Relaxed structures: C2/c Bi2Se3O10(11-1) on Fm-3m CaSe(100)

2 cells of Bi2Se3O10(11-1) on 9 of CaSe(100), with [112] along [01-3]; the film is strained by +2.1% and −3.2% in the plane and +0.5% along its normal. The learned potential PET-MAD placed the film on the substrate, for up to three pairs of terminations. DFT then relaxed up to 6 Å on each side of the interface, with the rest of the substrate held and the rest of the film rigid, and the same atoms of each slab alone.

The strained slab of C2/c Bi2Se3O10(11-1) alone (32 Bi, 160 O and 48 Se atoms), relaxed in r2SCAN+rVV10:
240
Lattice="4.1864 8.3727 0 -16.7454 4.1864 0 0 0 38.4" pbc="T T F"
O -12.732 10.368 7.479
O -5.132 3.433 7.585
O -6.79 5.226 8.808
O -0.978 1.716 8.969
Se -5.706 3.954 8.981
O -7.322 8.026 8.959
Se -12.398 10.352 9.045
Bi -8.932 6.266 9.116
Bi 1.459 8.398 9.088
O -0.751 8.046 9.19
O -11.121 5.848 9.33
Se -1.93 3.031 9.523
O -13.469 4.876 9.545
O -3.03 6.965 9.46
O -10.944 11.07 9.46
Se -8.277 9.283 9.614
O -12.447 8.841 9.709
O -6.445 2.775 9.887
O 3.254 7.126 9.895
O -3.258 2.003 9.971
O -4.537 4.664 9.953
O -9.513 8.176 10.147
Bi -15.516 4.951 10.201
Bi -5.031 6.979 10.187
O -14.892 7.135 10.258
Se -1.567 7.111 10.344
O -4.436 9.177 10.323
Se -12.022 4.954 10.448
O -1.191 3.47 10.977
O -7.443 9.716 11.014
O -8.906 5.4 11.071
O 1.075 7.815 11.123
Se 1.472 4.064 11.449
Se -4.799 10.32 11.485
O -1.929 8.234 11.593
O -12.333 6.113 11.685
Bi -5.439 1.955 11.831
Bi -11.689 8.219 11.834
O -1 0.837 12.053
O -7.175 7.088 12.134
O -14.601 4.335 12.159
O -4.112 6.43 12.165
O -7.54 2.24 12.348
O -13.815 8.588 12.257
Se 2.024 8.053 12.532
O -9.684 10.106 12.524
O -3.396 3.802 12.577
Se -8.304 5.897 12.608
O 0.925 2.953 12.685
O -5.913 4.439 12.706
O -5.375 9.256 12.749
O -12.204 10.725 12.701
O -11.226 3.33 12.94
O -0.755 5.426 12.937
Se -4.412 5.002 13.014
Se -10.707 11.283 13.015
Bi -1.232 2.857 13.163
O -9.557 6.981 13.18
Bi -7.504 9.12 13.196
O 0.901 9.17 13.274
O -5.747 1.751 14.227
O -12.026 8.031 14.227
Bi -14.175 5.926 14.371
Bi -3.709 8.02 14.371
Se -10.966 3.793 14.491
Se -0.5 5.886 14.491
O -4.161 5.498 14.559
O -10.441 11.778 14.559
O -9.501 4.492 14.79
O 0.965 6.585 14.79
O 0.4 1.738 14.927
O -5.879 8.018 14.927
Se -6.923 2.825 15.001
O -12.029 4.957 14.988
O -1.563 7.05 14.988
Se -13.203 9.105 15.001
O -7.825 6.411 15.191
O 2.64 8.504 15.191
O -0.671 4.463 15.319
O -6.951 10.743 15.319
Bi -9.999 6.835 15.502
O -14.32 7.906 15.477
Bi 0.467 8.928 15.502
O -3.854 9.999 15.477
O -2.908 2.679 15.592
O -9.188 8.959 15.592
Se -0.125 0.489 16.05
Se -6.404 6.769 16.05
O -6.032 3.116 16.413
O -12.311 9.396 16.413
O -14.26 5.228 16.524
O -3.795 7.321 16.524
Se -3.427 3.677 16.885
Se -9.707 9.957 16.885
O -0.642 1.486 17.345
O -6.922 7.766 17.345
Bi 0.17 3.607 17.436
Bi -6.109 9.887 17.436
O -12.251 6.717 17.458
O -1.785 8.81 17.458
O -9.167 5.979 17.619
O 1.299 8.072 17.619
O -2.006 4.037 17.741
O -8.286 10.316 17.741
Se -13.37 5.521 17.936
Se -2.904 7.614 17.936
O -3.948 2.424 18.007
O -8.262 3.396 17.953
O 2.204 5.489 17.953
O -10.227 8.703 18.007
O -10.794 3.854 18.157
O -0.328 5.947 18.157
Se -9.329 4.556 18.448
O -5.662 4.949 18.377
Se 1.137 6.649 18.448
O -11.942 11.229 18.377
Bi -6.115 2.417 18.566
Bi -12.395 8.696 18.566
O -14.544 6.599 18.708
O -4.078 8.692 18.708
O -0.217 3.367 19.682
O -6.497 9.647 19.682
Bi -2.366 1.263 19.827
Bi -8.646 7.543 19.827
Se -5.436 5.409 19.946
Se -11.716 11.689 19.946
O -9.098 5.021 20.015
O 1.368 7.114 20.015
O -14.437 4.014 20.245
O -3.971 6.108 20.245
O -0.22 0.293 20.443
O -4.536 1.261 20.383
O -6.499 6.573 20.443
O -10.816 7.54 20.383
Se -1.394 4.442 20.456
Se -7.673 10.721 20.456
O -12.762 5.934 20.646
O -2.296 8.027 20.646
O -5.607 3.986 20.774
O -11.887 10.266 20.774
O -2.511 3.243 20.932
O -8.79 9.522 20.932
O -7.845 2.202 21.047
Bi -14.935 6.358 20.957
O -14.124 8.481 21.047
Bi -4.469 8.451 20.957
Se -11.341 6.292 21.506
Se -0.875 8.385 21.506
O -0.502 4.732 21.868
O -6.782 11.012 21.868
O -8.731 6.844 21.979
O 1.735 8.938 21.979
Se -8.364 3.2 22.34
Se 2.102 5.293 22.34
O -11.858 7.288 22.8
O -1.392 9.382 22.8
O -0.442 2.053 22.913
Bi -4.766 3.13 22.892
O -6.721 8.333 22.913
Bi -11.046 9.41 22.892
O -14.103 5.502 23.074
O -3.637 7.595 23.074
O -6.943 3.56 23.196
O -13.222 9.839 23.196
Se -1.561 0.858 23.391
O -2.732 5.012 23.408
Se -7.841 7.137 23.391
O -9.012 11.291 23.408
O 1.582 4.04 23.462
O -4.698 10.319 23.462
O -5.265 5.47 23.612
O -11.544 11.75 23.612
O -10.599 4.472 23.832
O -0.133 6.565 23.832
Se -14.266 4.079 23.903
Se -3.8 6.172 23.903
Bi -0.585 4.033 24.021
Bi -6.865 10.312 24.021
O -2.735 1.936 24.163
O -9.015 8.215 24.163
O -5.2 2.88 25.113
O -11.479 9.159 25.113
Bi -13.538 7.096 25.222
Bi -3.072 9.189 25.222
Se -10.356 4.962 25.382
Se 0.11 7.055 25.382
O -14.011 4.543 25.457
O -3.545 6.636 25.457
O 1.052 2.814 25.702
O -8.857 5.513 25.72
O 1.609 7.606 25.72
O -5.228 9.094 25.702
Se -6.327 3.995 25.85
Se -12.606 10.275 25.85
O -11.379 6.148 25.86
O -0.913 8.241 25.86
O -0.964 1.388 26.155
O -10.669 3.546 26.24
O -0.203 5.639 26.24
O -7.244 7.668 26.155
O -7.479 2.837 26.336
O -13.759 9.117 26.336
Bi -3.091 1.743 26.577
Bi -9.37 8.022 26.577
O -2.386 3.807 26.823
O -8.666 10.087 26.823
Se 0.506 1.712 26.95
Se -5.774 7.991 26.95
O -5.363 4.242 27.249
O -11.643 10.521 27.249
O -13.608 6.504 27.428
O -3.142 8.597 27.428
Se -2.707 5.004 28.018
Se -8.987 11.284 28.018
O 0.151 2.827 28.152
Bi -9.685 2.913 28.185
Bi 0.781 5.006 28.185
O -6.129 9.106 28.152
O -5.267 1.702 28.416
O -11.547 7.981 28.416
O -7.526 4.982 28.511
O 2.94 7.075 28.511
O -2.333 1.146 28.696
O -8.612 7.426 28.696
O -11.713 2.999 28.897
O -1.247 5.092 28.897
O -10.082 5.165 28.947
Se -12.873 6.962 28.878
O 0.384 7.258 28.947
Se -2.407 9.055 28.878
O -3.58 4.171 29.218
O -9.86 10.451 29.218
Bi -5.753 3.709 29.292
Bi -12.032 9.989 29.292
O -7.561 1.979 29.443
Se -8.65 5.914 29.364
Se 1.816 8.007 29.364
O -13.841 8.258 29.443
O -8.323 5.905 30.934
O 2.143 7.999 30.934
